Relaxed structures from a DFT study of an O vacancy near the interface of amorphous SiO2 on amorphous InGaZnO4 (model 2)

They can include metastable forms and reference structures, such as a clean host or a free molecule. Learned potentials proposed many of the starting structures, and made any amorphous part.

A reaction's end (Ga20H2In20O149Si35Zn20), relaxed in r2SCAN:
246
Lattice="11 0 0 0 11 0 0 0 26.7144" pbc="T T T"
In 0.062 9.008 0.033
O 7.045 1.443 0.141
In 8.47 5.826 0.109
Zn 9.074 1.131 0.225
O 3.539 9.041 0.163
O 7.322 3.951 0.49
Zn 10.751 3.515 0.615
O 6.755 6.923 0.763
O 6.833 9.511 0.921
O 9.803 10.509 0.969
Zn 5.959 0.228 1.082
Ga 2.578 10.505 1.121
O 9.789 7.738 1.215
Zn 2.728 7.547 1.274
Zn 2.426 2.542 1.75
O 4.258 0.032 1.822
O 9.578 2.379 1.805
O 4.012 6.234 1.767
O 1.453 9.166 1.821
O 1.08 4.048 1.998
O 9.219 5.274 2.074
O 1.65 0.846 2.164
In 8.559 9.16 2.197
Zn 10.782 6.507 2.307
Zn 10.599 0.694 2.439
In 7.905 3.426 2.534
In 5.802 6.562 2.654
O 3.581 3.331 3.01
O 1.529 6.82 2.962
O 6.582 1.912 3.23
In 2.885 5.24 3.261
O 7.553 7.636 3.414
Ga 4.551 10.281 3.515
O 8.966 10.772 3.484
O 6.892 5.021 3.55
Ga 1.6 8.577 3.646
In 0.076 3.567 3.734
O 3.501 8.778 3.717
Ga 8.545 5.944 3.812
O 6.35 10.172 3.819
Zn 4.863 2.434 4.087
Ga 7.436 0.634 4.287
Zn 1.9 0.797 4.25
O 0.158 1.608 4.287
O 9.201 4.021 4.423
O 10.104 6.731 4.401
O 3.83 0.666 4.498
O 4.446 6.267 4.505
O 0.875 9.985 4.636
O 1.516 4.596 5.105
Zn 6.967 8.701 5.058
Zn 10.041 0.034 5.173
H 7.035 2.875 5.294
H 6.975 3.617 5.251
Ga 3.692 7.787 5.437
O 8.585 1.338 5.609
O 1.786 7.767 5.603
O 4.499 3.605 5.754
Ga 5.342 5.386 5.979
O 4.889 9.127 6.009
In 0.171 6.301 6.138
O 6.683 7.052 6.137
O 8.364 9.637 6.068
Ga 2.663 3.568 6.21
O 6.075 1.052 6.314
O 2.357 1.742 6.386
In 9.186 3.214 6.411
Ga 1.039 9.455 6.483
In 4.188 0.171 6.55
O 9.348 5.279 7.014
O 4.064 6.586 7.019
O 10.921 10.954 6.965
Zn 7.743 0.421 7.235
Zn 6 2.777 7.279
Ga 7.547 5.8 7.301
O 2.584 9.95 7.33
O 10.805 8.306 7.448
Ga 0.875 1.408 7.489
O 10.96 3.021 7.487
Zn 5.599 7.983 7.477
Ga 8.98 8.842 7.571
O 7.959 2.46 8.017
O 2.713 4.125 7.974
O 1.02 6.096 8.165
Ga 2.946 5.992 8.381
O 8.161 7.403 8.381
O 4.361 0.655 8.643
O 8.281 10.165 8.748
Zn 0.227 4.419 8.837
Zn 3.287 2.502 8.926
O 5.347 3.103 9.049
O 7.197 5.204 9.124
O 5.33 8.752 9.129
O 1.625 1.399 9.17
Ga 0.618 7.837 9.212
In 3.465 9.761 9.205
O 2.535 7.738 9.498
Ga 8.539 2.796 9.738
O 4.137 5.777 9.829
Ga 8.712 6.186 9.795
Zn 9.789 10.589 9.945
Ga 5.63 4.681 9.956
O 0.473 9.602 10.018
O 9.876 1.541 10.084
O 9.508 4.407 10.147
O 10.316 7.087 10.251
In 6.999 8.958 10.315
In 5.241 1.359 10.465
Ga 0.597 1.988 10.547
O 1.008 3.824 10.797
O 3.642 2.635 10.898
O 7.331 2.205 11.057
Ga 3.68 7.105 11.136
O 3.453 10.622 11.097
O 7.861 7.132 11.179
O 6.084 10.646 11.335
O 8.727 9.763 11.486
Ga 2.704 3.938 11.666
In 1.517 10.142 11.746
O 5.845 4.761 11.794
Zn 10.521 4.693 11.923
O 5.273 7.883 11.895
O 0.801 1.112 12.127
O 2.948 5.707 12.239
In 9.636 7.963 12.239
O 2.662 8.286 12.248
In 7.672 0.451 12.378
Zn 6.899 3.41 12.67
In 6.672 6.436 12.781
In 4.366 9.665 12.774
O 10.749 6.314 12.86
Zn 1.44 7.055 13.161
O 0.272 9.079 13.307
O 2.526 3.454 13.435
O 6.193 1.825 13.456
O 8.068 4.761 13.516
O 10.317 3.482 13.608
O 8.982 0.753 13.839
O 8.149 7.609 13.833
O 2.407 10.51 13.799
In 0.918 2.115 13.918
O 5.549 10.482 14.226
In 3.449 5.097 14.264
O 5.266 6.229 14.425
Si 1.11 9.868 14.491
Si 9.154 4.127 14.573
Si 5.603 1.008 14.743
O 0.149 0.087 15.012
Si 9.504 0.014 15.143
O 2.15 6.524 15.072
O 4.155 1.599 15.197
O 8.936 9.532 15.342
O 8.268 3.065 15.424
Si 8.154 8.134 15.362
O 4.01 8.253 15.61
O 9.84 5.041 15.746
Si 5.284 7.254 15.716
O 1.631 2.484 15.754
O 6.59 8.16 15.813
O 1.417 8.931 15.762
O 6.582 1.18 16.04
Si 3.163 2.438 16.137
Si 2.505 7.781 16.051
O 3.857 4.019 16.164
O 9.176 0.831 16.488
Si 7.965 1.893 16.49
O 8.874 7.269 16.504
O 5.075 6.251 16.972
Si 9.393 5.862 17.077
Si 4.64 4.77 17.436
O 2.541 7.517 17.63
O 3.195 1.956 17.666
O 5.912 3.914 17.852
O 8.222 5.103 17.896
O 7.966 2.455 18.002
O 10.557 6.176 18.158
O 0.778 0.784 18.411
Si 7.393 3.866 18.515
O 3.639 4.841 18.674
Si 2.05 1.773 18.788
Si 2.578 7.922 19.198
O 1.429 3.187 19.264
O 9.9 9.777 19.26
O 2.995 9.46 19.449
Si 10.882 0.058 19.569
Si 10.86 6.545 19.716
O 1.133 7.531 19.783
O 2.928 1.082 19.966
O 3.654 7.055 20.016
O 7.369 3.904 20.122
Si 3.805 5.465 20.171
O 9.948 1.143 20.352
O 9.694 7.426 20.438
O 0.135 5.14 20.498
Si 2.585 10.609 20.529
Si 9.311 8.994 20.606
O 0.987 10.526 20.643
Si 1.275 3.99 20.664
O 5.265 5.264 20.758
O 2.661 4.75 21.049
O 7.719 9.064 20.965
Si 6.504 4.458 21.381
Si 9.418 0.597 21.796
O 1.008 2.858 21.788
O 9.846 9.984 21.834
O 7.795 0.552 21.889
O 3.227 10.475 21.976
O 5.881 3.236 22.232
Si 7.268 10.025 22.226
O 7.366 5.457 22.279
O 5.679 9.871 22.329
O 10.069 1.513 22.951
Si 4.426 10.603 23.028
Si 0.493 2.26 23.191
O 4.9 1.099 23.388
O 9.669 5.022 23.402
O 8.81 7.425 23.361
Si 8.293 5.889 23.533
Si 5.341 2.626 23.608
O 7.881 9.763 23.713
O 1.42 1.217 24.037
O 3.994 3.365 24.188
O 0.502 3.481 24.231
O 0.999 6.002 24.296
Si 8.89 8.679 24.386
O 3.904 9.912 24.381
Si 10.821 4.903 24.504
O 6.51 2.816 24.727
O 3.261 7.346 24.817
O 10.347 9.152 24.822
O 7.611 5.648 24.946
Si 2.113 6.363 25.412
Si 4.027 8.664 25.39
O 5.609 8.339 25.473
Si 1.256 1.267 25.667
Si 3.521 3.516 25.727
O 8.178 8.221 25.797
O 2.818 4.954 25.934
O 10.281 4.914 26.05
O 10.835 1.829 26.207
O 2.438 2.355 26.262
Si 6.438 2.905 26.35
O 1.582 10.805 26.271
O 1.366 7.131 26.624
Si 6.761 8.271 26.573
O 4.83 3.168 26.665

A reaction's end (Ga20H2In20O149Si35Zn20), relaxed in r2SCAN:
246
Lattice="11 0 0 0 11 0 0 0 26.7144" pbc="T T T"
In 10.932 9.021 0.043
O 6.957 1.484 0.123
In 8.422 5.832 0.133
O 3.486 9.053 0.131
Zn 8.996 1.163 0.219
O 7.216 3.986 0.526
Zn 10.724 3.502 0.593
O 6.695 6.926 0.739
Zn 5.837 0.183 0.861
O 6.725 9.493 0.879
O 9.693 10.535 0.983
Ga 2.495 10.524 1.069
Zn 2.595 7.569 1.209
O 9.642 7.768 1.257
O 3.889 6.244 1.637
O 4.184 0.103 1.716
Zn 2.35 2.533 1.729
O 9.515 2.416 1.78
O 1.383 9.186 1.778
O 1.001 4.058 2.003
O 1.583 0.845 2.15
O 8.987 5.324 2.176
In 8.416 9.232 2.244
Zn 10.535 0.736 2.43
Zn 10.583 6.619 2.468
In 5.657 6.654 2.546
In 7.846 3.449 2.553
O 3.544 3.357 2.925
O 1.409 6.867 2.933
In 2.724 5.237 3.105
O 6.596 2.035 3.407
Ga 4.538 10.32 3.374
O 7.384 7.63 3.497
O 8.918 10.809 3.536
Ga 1.587 8.627 3.608
O 6.617 5.058 3.715
O 3.484 8.846 3.702
O 6.337 10.228 3.703
In 10.964 3.648 3.767
Ga 8.377 5.954 3.935
Zn 4.795 2.432 4.005
Zn 1.899 0.862 4.25
O 0.143 1.678 4.266
O 4.287 6.343 4.327
O 3.856 0.665 4.446
Ga 7.376 0.681 4.405
O 9.022 4.009 4.474
O 9.983 6.701 4.477
O 0.898 10.045 4.617
Zn 6.848 8.78 5.047
Zn 10.135 0.072 5.111
O 1.509 4.614 5.087
Ga 5.41 5.228 5.276
Ga 3.652 7.772 5.426
H 7.189 3.582 5.467
O 1.752 7.805 5.525
O 4.535 3.656 5.63
O 8.666 1.281 5.683
O 5.073 8.924 5.96
H 6.793 3.455 6.09
In 0.26 6.275 6.126
O 8.316 9.46 6.099
O 6.213 0.826 6.218
Ga 2.711 3.598 6.17
O 2.414 1.753 6.317
O 6.567 6.29 6.273
In 4.269 0.048 6.449
In 9.297 3.097 6.478
Ga 1.087 9.452 6.464
O 3.938 6.614 6.946
O 10.993 10.947 6.951
O 9.504 5.16 7.056
Zn 7.946 0.238 7.223
O 2.714 9.863 7.254
Ga 7.856 5.819 7.445
Ga 0.988 1.38 7.489
Zn 5.53 7.648 7.484
O 10.897 8.284 7.463
O 0.046 2.964 7.575
Ga 9.097 8.794 7.592
Zn 6.114 2.094 7.684
O 2.786 4.098 7.944
O 8.061 2.343 8.107
O 1.076 6.08 8.214
Ga 2.993 5.959 8.367
O 8.264 7.364 8.407
O 4.573 0.651 8.549
O 8.414 10.097 8.775
Zn 3.379 2.513 8.909
Zn 0.296 4.404 8.876
O 5.467 8.701 9.021
O 5.398 3.057 9.116
O 7.285 5.13 9.084
O 1.773 1.327 9.155
Ga 0.702 7.809 9.246
In 3.609 9.715 9.159
O 2.628 7.732 9.532
Ga 8.641 2.707 9.826
O 4.248 5.778 9.778
Ga 8.802 6.115 9.903
Ga 5.708 4.656 9.956
O 0.564 9.572 10.03
Zn 9.879 10.541 10.009
O 10.002 1.487 10.12
O 9.549 4.358 10.227
O 10.379 7.074 10.281
In 7.054 8.907 10.324
Ga 0.735 1.942 10.53
In 5.194 1.279 10.606
O 1.063 3.796 10.795
O 3.63 2.601 10.904
O 7.408 2.139 11.113
Ga 3.747 7.088 11.114
O 3.568 10.61 11.055
O 7.916 7.079 11.207
O 6.147 10.574 11.375
O 8.786 9.716 11.517
Ga 2.744 3.938 11.679
In 1.622 10.119 11.742
O 5.932 4.726 11.784
O 5.353 7.848 11.862
Zn 10.598 4.641 11.981
O 0.911 1.087 12.127
O 3.025 5.702 12.224
In 9.704 7.935 12.279
O 2.758 8.281 12.269
In 7.73 0.398 12.411
Zn 6.965 3.364 12.685
In 6.723 6.398 12.808
In 4.455 9.618 12.782
O 10.827 6.284 12.884
Zn 1.504 7.068 13.171
O 0.35 9.052 13.318
O 2.562 3.462 13.446
O 6.199 1.793 13.463
O 10.358 3.445 13.643
O 8.105 4.726 13.556
O 2.468 10.506 13.802
O 9.01 0.738 13.888
In 0.976 2.087 13.921
O 8.2 7.582 13.855
In 3.489 5.099 14.274
O 5.591 10.45 14.26
O 5.303 6.24 14.433
Si 1.171 9.864 14.496
Si 9.196 4.092 14.607
Si 5.634 0.98 14.764
O 0.196 0.075 15.018
O 2.198 6.529 15.089
O 4.188 1.569 15.23
Si 9.554 10.991 15.177
Si 8.199 8.114 15.382
O 9.007 9.498 15.364
O 8.315 3.035 15.466
O 4.057 8.252 15.647
Si 5.33 7.254 15.734
O 1.669 2.48 15.76
O 9.88 5.017 15.772
O 6.634 8.163 15.823
O 1.472 8.942 15.78
O 6.619 1.155 16.057
Si 2.548 7.784 16.073
Si 3.199 2.431 16.151
O 3.909 4.005 16.166
O 9.211 0.794 16.529
Si 7.999 1.859 16.522
O 8.888 7.237 16.531
O 5.131 6.237 16.982
Si 9.419 5.834 17.099
Si 4.67 4.764 17.446
O 3.208 1.971 17.688
O 2.565 7.522 17.652
O 5.925 3.903 17.901
O 8.258 5.064 17.922
O 7.974 2.422 18.035
O 10.582 6.168 18.173
O 0.768 0.799 18.394
Si 7.413 3.84 18.545
O 3.627 4.861 18.649
Si 2.034 1.792 18.782
Si 2.579 7.936 19.217
O 9.873 9.789 19.233
O 1.403 3.205 19.251
Si 10.859 0.07 19.54
O 2.998 9.473 19.474
Si 10.861 6.564 19.727
O 1.127 7.559 19.793
O 2.892 1.103 19.977
O 3.642 7.058 20.041
O 7.392 3.889 20.156
Si 3.796 5.465 20.152
O 9.922 1.155 20.32
O 9.68 7.442 20.427
O 0.135 5.167 20.522
Si 2.552 10.627 20.532
Si 9.282 9.009 20.578
O 0.954 10.527 20.619
Si 1.263 4.002 20.656
O 5.265 5.25 20.705
O 7.686 9.072 20.925
O 2.663 4.738 21.036
Si 6.481 4.452 21.377
O 7.753 0.564 21.844
Si 9.377 0.613 21.758
O 0.979 2.872 21.775
O 9.805 10.002 21.81
O 3.168 10.514 21.992
O 5.83 3.239 22.22
Si 7.221 10.04 22.177
O 7.285 5.474 22.302
O 5.628 9.906 22.274
O 10.011 1.538 22.915
Si 4.392 10.627 23.016
Si 0.437 2.276 23.166
O 4.878 1.112 23.411
O 9.571 4.993 23.411
O 8.77 7.422 23.357
Si 8.222 5.898 23.547
Si 5.284 2.653 23.604
O 7.815 9.764 23.669
O 1.355 1.225 24.007
O 3.921 3.38 24.16
O 0.439 3.489 24.218
O 0.891 6.018 24.255
Si 8.831 8.696 24.357
O 3.888 9.924 24.368
Si 10.739 4.9 24.496
O 6.442 2.882 24.729
O 3.162 7.367 24.771
O 10.274 9.19 24.812
O 7.552 5.682 24.97
Si 2.007 6.391 25.365
O 5.535 8.287 25.433
Si 3.961 8.659 25.357
Si 1.181 1.276 25.633
Si 3.429 3.542 25.693
O 8.117 8.248 25.77
O 2.708 4.975 25.883
O 10.216 4.913 26.055
O 10.759 1.832 26.179
O 2.356 2.371 26.229
O 1.5 10.815 26.233
Si 6.346 2.955 26.351
Si 6.695 8.257 26.523
O 4.735 3.211 26.641
O 1.249 7.169 26.561

A reaction's end (Ga20H2In20O149Si35Zn20), relaxed in r2SCAN:
246
Lattice="11 0 0 0 11 0 0 0 26.7144" pbc="T T T"
O 7.005 1.458 0.104
In 8.432 5.819 0.118
In 10.981 9.027 0.056
Zn 9.026 1.171 0.237
O 3.495 9.053 0.152
O 7.289 3.955 0.476
Zn 10.713 3.536 0.595
O 6.74 6.931 0.779
Zn 5.88 0.201 0.914
O 6.777 9.508 0.923
O 9.737 10.549 0.995
Ga 2.524 10.51 1.089
Zn 2.639 7.535 1.251
O 9.73 7.806 1.298
O 4.212 0.096 1.737
Zn 2.32 2.533 1.66
O 3.959 6.287 1.741
O 9.526 2.435 1.819
O 1.422 9.16 1.806
O 1.014 4.055 1.989
O 9.145 5.325 2.111
O 1.6 0.837 2.155
In 8.48 9.232 2.263
Zn 10.54 0.727 2.449
Zn 10.702 6.582 2.416
O 3.68 3.41 2.549
In 7.831 3.484 2.554
In 5.736 6.628 2.64
O 1.5 6.817 3
In 2.901 5.196 3.246
O 6.554 2.047 3.358
Ga 4.53 10.413 3.435
O 7.449 7.698 3.492
O 8.894 10.841 3.534
O 6.785 5.067 3.559
Ga 1.588 8.603 3.633
In 10.931 3.606 3.674
O 3.451 8.966 3.795
O 6.306 10.275 3.81
Zn 4.749 2.564 3.869
Ga 8.435 5.975 3.858
Zn 1.874 0.819 4.241
O 0.139 1.658 4.264
Ga 7.343 0.744 4.41
O 4.411 6.492 4.43
O 9.991 6.78 4.449
O 3.828 0.779 4.464
O 9.096 4.061 4.45
O 0.837 10.015 4.618
Zn 10.062 0.097 5.141
O 3.973 3.962 5.106
O 1.277 4.623 5.11
Zn 6.852 8.759 5.073
Ga 3.687 7.923 5.456
O 1.776 7.809 5.577
O 8.613 1.338 5.67
Ga 5.061 5.379 5.835
O 5.071 9.066 6.05
Ga 2.469 3.583 6.139
In 0.228 6.335 6.093
O 8.25 9.58 6.139
O 6.598 6.57 6.2
O 6.135 1.107 6.283
O 2.326 1.743 6.353
In 9.162 3.214 6.435
In 4.255 0.202 6.496
H 7.519 4.193 6.521
Ga 1.054 9.474 6.463
H 5.506 4.262 6.954
O 4.003 6.626 6.978
O 10.929 10.941 6.96
O 9.661 5.319 7.199
O 2.692 9.887 7.211
Zn 7.817 0.371 7.284
Ga 7.811 5.712 7.292
Zn 6.236 2.743 7.399
Ga 0.871 1.399 7.498
O 10.959 2.995 7.488
Zn 5.688 7.781 7.5
O 10.85 8.306 7.452
Ga 9.032 8.825 7.587
O 2.846 4.092 7.868
O 8.065 2.273 8.147
O 1.116 6.099 8.197
O 8.177 7.365 8.316
Ga 2.989 5.932 8.369
O 4.409 0.623 8.595
Zn 0.024 4.529 8.72
O 8.352 10.105 8.804
Zn 3.344 2.487 8.862
O 7.211 5.183 9.036
O 1.686 1.367 9.142
O 5.442 3 9.149
O 5.41 8.704 9.084
In 3.547 9.719 9.137
Ga 0.674 7.802 9.212
O 2.607 7.755 9.521
Ga 8.612 2.693 9.842
O 4.195 5.747 9.799
Ga 8.709 6.168 9.794
Ga 5.682 4.638 9.945
O 0.512 9.558 10.031
Zn 9.838 10.561 10.008
O 9.982 1.495 10.148
O 9.486 4.384 10.178
O 10.324 7.064 10.214
In 7.028 8.955 10.327
In 5.201 1.303 10.507
Ga 0.705 1.994 10.54
O 1.029 3.826 10.816
O 3.6 2.604 10.86
O 7.399 2.154 11.147
Ga 3.722 7.096 11.111
O 3.524 10.59 11.052
O 7.881 7.115 11.162
O 6.109 10.621 11.352
O 8.745 9.74 11.528
Ga 2.722 3.934 11.658
In 1.587 10.128 11.724
O 5.919 4.745 11.771
Zn 10.564 4.677 11.92
O 5.319 7.867 11.876
O 0.906 1.102 12.119
O 3 5.7 12.221
In 9.677 7.949 12.228
O 2.719 8.275 12.257
In 7.671 0.413 12.441
Zn 6.947 3.389 12.687
O 10.796 6.31 12.84
In 6.708 6.419 12.78
In 4.407 9.638 12.777
Zn 1.483 7.055 13.157
O 0.319 9.072 13.287
O 2.585 3.441 13.431
O 6.183 1.831 13.484
O 8.095 4.752 13.539
O 10.351 3.474 13.611
O 8.184 7.599 13.82
O 2.46 10.493 13.789
O 9.013 0.752 13.862
In 0.959 2.111 13.903
O 5.602 10.47 14.219
In 3.485 5.088 14.257
O 5.297 6.223 14.413
Si 1.152 9.861 14.473
Si 9.189 4.11 14.582
Si 5.622 0.992 14.764
O 0.19 0.075 15.004
O 2.187 6.514 15.069
Si 9.547 0.001 15.155
O 4.168 1.548 15.237
O 8.976 9.517 15.335
O 8.309 3.043 15.434
Si 8.187 8.122 15.35
O 4.044 8.244 15.608
O 1.652 2.483 15.745
Si 5.316 7.244 15.709
O 1.451 8.922 15.746
O 9.876 5.024 15.754
O 6.622 8.15 15.798
Si 2.537 7.775 16.047
O 6.616 1.16 16.051
Si 3.18 2.426 16.145
O 3.893 3.998 16.154
O 9.21 0.808 16.506
Si 7.999 1.873 16.5
O 8.899 7.253 16.492
O 5.108 6.235 16.96
Si 9.413 5.849 17.076
Si 4.659 4.758 17.431
O 2.562 7.526 17.628
O 3.19 1.964 17.68
O 5.922 3.901 17.872
O 8.234 5.09 17.884
O 7.986 2.445 18.009
O 10.565 6.173 18.163
O 0.767 0.787 18.404
Si 7.41 3.857 18.518
O 3.632 4.85 18.646
Si 2.033 1.78 18.789
Si 2.58 7.931 19.196
O 1.407 3.195 19.255
O 9.879 9.778 19.25
O 2.995 9.468 19.458
Si 10.864 0.059 19.556
Si 10.861 6.557 19.719
O 1.13 7.548 19.772
O 2.901 1.091 19.976
O 3.646 7.054 20.016
O 7.396 3.91 20.127
Si 3.802 5.462 20.147
O 9.925 1.146 20.33
O 9.691 7.433 20.439
O 0.139 5.158 20.508
Si 2.563 10.615 20.533
Si 9.294 8.999 20.6
O 0.965 10.522 20.631
Si 1.268 3.997 20.657
O 5.27 5.257 20.709
O 2.666 4.74 21.031
O 7.7 9.057 20.955
Si 6.496 4.459 21.364
Si 9.381 0.608 21.771
O 0.987 2.868 21.778
O 9.819 9.998 21.825
O 7.759 0.551 21.86
O 3.194 10.487 21.986
O 5.858 3.232 22.195
Si 7.238 10.025 22.208
O 7.318 5.471 22.284
O 5.648 9.873 22.305
O 10.013 1.543 22.921
Si 4.408 10.611 23.022
Si 0.443 2.274 23.171
O 4.891 1.103 23.384
O 9.616 5.024 23.394
O 8.779 7.434 23.364
Si 8.248 5.902 23.535
Si 5.318 2.639 23.58
O 7.842 9.771 23.702
O 1.351 1.212 24.012
O 3.963 3.378 24.141
O 0.453 3.489 24.218
O 0.95 6.013 24.268
Si 8.853 8.693 24.384
O 3.902 9.921 24.382
Si 10.775 4.914 24.488
O 6.499 2.845 24.687
O 3.213 7.362 24.8
O 10.303 9.177 24.831
O 7.57 5.672 24.952
Si 2.061 6.376 25.388
Si 3.992 8.665 25.385
O 5.57 8.319 25.484
Si 1.201 1.274 25.64
Si 3.483 3.527 25.682
O 8.149 8.236 25.801
O 2.771 4.962 25.893
O 10.238 4.932 26.037
O 10.789 1.845 26.204
O 2.394 2.36 26.202
Si 6.407 2.928 26.311
O 1.518 10.814 26.253
O 4.802 3.176 26.592
O 1.3 7.144 26.592
Si 6.732 8.265 26.574

A reaction's end (Ga20H2In20O149Si35Zn20), relaxed in r2SCAN:
246
Lattice="11 0 0 0 11 0 0 0 26.7144" pbc="T T T"
In 10.932 9.021 0.042
O 6.957 1.485 0.123
In 8.422 5.832 0.133
O 3.486 9.053 0.131
Zn 8.997 1.163 0.218
O 7.216 3.986 0.526
Zn 10.725 3.502 0.592
O 6.696 6.926 0.739
Zn 5.836 0.183 0.861
O 6.723 9.492 0.879
O 9.692 10.535 0.982
Ga 2.495 10.524 1.069
Zn 2.595 7.569 1.208
O 9.642 7.768 1.257
O 3.889 6.244 1.637
O 4.184 0.103 1.716
Zn 2.351 2.533 1.729
O 9.516 2.416 1.781
O 1.383 9.186 1.778
O 1.002 4.058 2.003
O 1.583 0.845 2.15
O 8.987 5.323 2.176
In 8.416 9.232 2.243
Zn 10.535 0.735 2.43
Zn 10.582 6.619 2.468
In 5.657 6.653 2.546
In 7.847 3.449 2.553
O 3.545 3.357 2.926
O 1.409 6.867 2.933
In 2.724 5.237 3.105
O 6.596 2.035 3.408
Ga 4.538 10.321 3.374
O 7.384 7.63 3.497
O 8.919 10.808 3.536
Ga 1.587 8.627 3.608
O 6.616 5.058 3.716
O 3.484 8.847 3.702
O 6.337 10.228 3.703
In 10.964 3.647 3.766
Ga 8.377 5.954 3.935
Zn 4.796 2.432 4.005
Zn 1.899 0.861 4.25
O 0.143 1.678 4.267
O 4.287 6.343 4.328
O 3.856 0.665 4.446
Ga 7.377 0.681 4.405
O 9.022 4.008 4.474
O 9.983 6.701 4.477
O 0.898 10.045 4.617
Zn 6.847 8.78 5.047
Zn 10.135 0.072 5.111
O 1.509 4.614 5.087
Ga 5.409 5.228 5.276
Ga 3.652 7.772 5.426
H 7.187 3.579 5.463
O 1.752 7.804 5.525
O 4.535 3.656 5.631
O 8.666 1.28 5.683
O 5.072 8.925 5.96
H 6.795 3.452 6.089
In 0.26 6.275 6.126
O 8.315 9.46 6.098
O 6.212 0.827 6.218
Ga 2.71 3.598 6.171
O 2.415 1.753 6.319
O 6.567 6.29 6.274
In 4.268 0.049 6.45
In 9.298 3.096 6.477
Ga 1.087 9.452 6.464
O 3.938 6.614 6.946
O 10.993 10.947 6.951
O 9.504 5.159 7.055
Zn 7.944 0.238 7.224
O 2.714 9.862 7.254
Ga 7.856 5.819 7.446
Ga 0.988 1.38 7.489
Zn 5.53 7.648 7.484
O 10.897 8.284 7.462
O 0.046 2.964 7.574
Ga 9.096 8.794 7.592
Zn 6.114 2.099 7.679
O 2.785 4.099 7.944
O 8.061 2.344 8.106
O 1.076 6.081 8.214
Ga 2.993 5.959 8.368
O 8.264 7.364 8.407
O 4.571 0.65 8.55
O 8.414 10.097 8.775
Zn 3.378 2.513 8.909
Zn 0.297 4.403 8.875
O 5.467 8.701 9.021
O 5.398 3.057 9.115
O 7.285 5.13 9.085
O 1.772 1.327 9.155
Ga 0.702 7.809 9.246
In 3.608 9.715 9.159
O 2.628 7.732 9.532
Ga 8.64 2.708 9.825
O 4.247 5.778 9.778
Ga 8.802 6.115 9.904
Ga 5.708 4.656 9.956
O 0.565 9.573 10.03
Zn 9.879 10.541 10.009
O 10.001 1.487 10.12
O 9.55 4.358 10.226
O 10.379 7.074 10.282
In 7.054 8.907 10.325
Ga 0.734 1.942 10.53
In 5.195 1.279 10.604
O 1.063 3.796 10.796
O 3.632 2.602 10.904
O 7.407 2.139 11.112
Ga 3.747 7.088 11.114
O 3.568 10.61 11.056
O 7.917 7.079 11.207
O 6.147 10.575 11.375
O 8.786 9.716 11.516
Ga 2.744 3.938 11.679
In 1.622 10.119 11.742
O 5.932 4.726 11.784
O 5.353 7.849 11.862
Zn 10.598 4.641 11.981
O 0.91 1.087 12.127
O 3.025 5.701 12.224
In 9.704 7.936 12.28
O 2.758 8.281 12.269
In 7.731 0.398 12.41
Zn 6.964 3.365 12.685
In 6.723 6.398 12.809
In 4.455 9.618 12.782
O 10.827 6.284 12.884
Zn 1.504 7.068 13.172
O 0.35 9.052 13.318
O 2.562 3.461 13.446
O 6.2 1.794 13.464
O 10.358 3.446 13.643
O 8.105 4.726 13.556
O 2.468 10.506 13.803
O 9.01 0.738 13.888
In 0.976 2.087 13.922
O 8.2 7.582 13.856
In 3.489 5.099 14.274
O 5.591 10.45 14.26
O 5.303 6.24 14.433
Si 1.171 9.864 14.496
Si 9.196 4.093 14.607
Si 5.634 0.98 14.764
O 0.196 0.075 15.019
O 2.198 6.529 15.089
O 4.188 1.569 15.23
Si 9.554 10.991 15.178
Si 8.199 8.114 15.382
O 9.008 9.498 15.364
O 8.315 3.035 15.467
O 4.057 8.252 15.647
Si 5.33 7.254 15.734
O 1.67 2.481 15.76
O 9.879 5.017 15.773
O 6.634 8.163 15.823
O 1.472 8.942 15.781
O 6.619 1.155 16.057
Si 2.549 7.784 16.073
Si 3.199 2.432 16.151
O 3.909 4.006 16.166
O 9.212 0.794 16.53
Si 7.999 1.859 16.522
O 8.888 7.237 16.532
O 5.132 6.237 16.982
Si 9.419 5.834 17.099
Si 4.67 4.764 17.446
O 3.208 1.97 17.688
O 2.565 7.522 17.653
O 5.925 3.903 17.902
O 8.258 5.064 17.922
O 7.973 2.422 18.035
O 10.582 6.168 18.173
O 0.768 0.799 18.394
Si 7.413 3.84 18.546
O 3.627 4.862 18.648
Si 2.035 1.791 18.782
Si 2.579 7.936 19.217
O 9.874 9.789 19.233
O 1.404 3.205 19.251
Si 10.86 0.069 19.54
O 2.998 9.473 19.474
Si 10.862 6.564 19.727
O 1.127 7.559 19.793
O 2.892 1.103 19.977
O 3.641 7.058 20.042
O 7.394 3.888 20.157
Si 3.796 5.465 20.152
O 9.922 1.155 20.319
O 9.68 7.442 20.427
O 0.136 5.167 20.522
Si 2.552 10.627 20.533
Si 9.282 9.008 20.578
O 0.954 10.527 20.619
Si 1.264 4.002 20.656
O 5.266 5.249 20.702
O 7.686 9.072 20.925
O 2.664 4.737 21.037
Si 6.481 4.453 21.377
O 7.753 0.564 21.843
Si 9.377 0.613 21.758
O 0.98 2.872 21.775
O 9.805 10.001 21.81
O 3.168 10.514 21.993
O 5.829 3.239 22.22
Si 7.221 10.04 22.176
O 7.284 5.474 22.302
O 5.628 9.906 22.274
O 10.011 1.538 22.914
Si 4.393 10.627 23.016
Si 0.437 2.276 23.165
O 4.878 1.112 23.411
O 9.57 4.993 23.411
O 8.77 7.422 23.357
Si 8.222 5.898 23.547
Si 5.284 2.653 23.604
O 7.815 9.765 23.668
O 1.356 1.225 24.007
O 3.92 3.38 24.16
O 0.439 3.489 24.218
O 0.89 6.018 24.254
Si 8.831 8.697 24.357
O 3.888 9.925 24.369
Si 10.738 4.9 24.496
O 6.442 2.883 24.728
O 3.162 7.368 24.77
O 10.274 9.19 24.812
O 7.552 5.683 24.971
Si 2.007 6.391 25.364
O 5.535 8.286 25.433
Si 3.961 8.659 25.357
Si 1.181 1.276 25.633
Si 3.428 3.543 25.693
O 8.117 8.249 25.77
O 2.708 4.975 25.883
O 10.216 4.913 26.054
O 10.759 1.832 26.178
O 2.356 2.371 26.23
O 1.5 10.814 26.233
Si 6.346 2.955 26.351
Si 6.695 8.256 26.523
O 4.735 3.212 26.641
O 1.249 7.169 26.561
